Relaxed crystal structures

RhIrS3 (P2/c), relaxed in r2SCAN:
{"group": "P2/c", "cell": {"a": 8.513, "b": 6.016, "c": 6.165, "beta": 90.46}, "sites": [["Rh", "4g", 0.1059, 0.248, 0.0328], ["Ir", "4g", 0.3917, 0.7498, 0.0297], ["S", "2e", 0, 0.5479, 0.25], ["S", "2f", 0.5, 0.0456, 0.25], ["S", "4g", 0.1511, 0.1093, 0.3946], ["S", "4g", 0.3496, 0.6094, 0.3901]]}

CoRh2IrS6 (R-3), relaxed in r2SCAN:
{"group": "R-3", "cell": {"a": 6.134, "c": 15.509}, "sites": [["Ir", "3a", 0, 0, 0], ["Co", "3b", 0, 0, 0.5], ["Rh", "6c", 0, 0, 0.3268], ["S", "18f", 0.3403, -0.0046, 0.2553]]}

Rh2S3 (P21/m), relaxed in r2SCAN:
{"group": "P2_1/m", "cell": {"a": 6.142, "b": 3.448, "c": 8.601, "beta": 103.87}, "sites": [["Rh", "2e", 0.2707, 0.25, 0.0222], ["Rh", "2e", 0.1487, 0.25, 0.6635], ["S", "2e", 0.5102, 0.25, 0.849], ["S", "2e", 0.958, 0.25, 0.1507], ["S", "2e", 0.786, 0.25, 0.4984]]}
